Relaxed surfaces of MnSn2Cl2S2 (C2/m)

Miller indices refer to the conventional cell with roughly a = 12.8 Å, b = 3.9 Å, c = 15.2 Å, beta = 115.2°. A slab's termination, or an adsorbate's site, needn't be the most stable one. Unless it was free, the lattice is the bulk crystal's, which may come from another functional.

A (001) slab (8 Cl, 4 Mn, 8 S and 8 Sn atoms), relaxed in r2SCAN+rVV10 with the first 8 atoms held:
28
Lattice="6.53 0 0 2.2981 7.4046 0 0 0 26.1675" pbc="T T F"
Sn 5.16 2.448 11.25
Sn 6.309 6.15 11.25
Cl 2.539 1.234 11.779
Cl 3.688 4.936 11.779
Cl 6.682 1.971 14.405
Cl 7.831 5.673 14.405
Sn 2.775 3.186 14.917
Sn 3.924 6.888 14.917
Cl 0.972 1.719 7.145
Cl 2.121 5.421 7.145
Sn 4.912 0.495 7.665
Sn 6.061 4.197 7.665
S 3.971 2.815 8.976
S 5.12 6.517 8.976
Mn 1.774 1.47 9.449
Mn 2.923 5.172 9.449
S 6.086 0.132 9.934
S 7.235 3.835 9.934
S 3.699 0.87 16.245
S 4.849 4.572 16.245
Mn 5.915 2.209 16.731
Mn 7.064 5.911 16.731
S 1.59 3.551 17.19
S 2.739 7.254 17.19
Sn 2.527 1.232 18.511
Sn 3.676 4.935 18.511
Cl 5.116 2.456 19.036
Cl 6.265 6.159 19.036
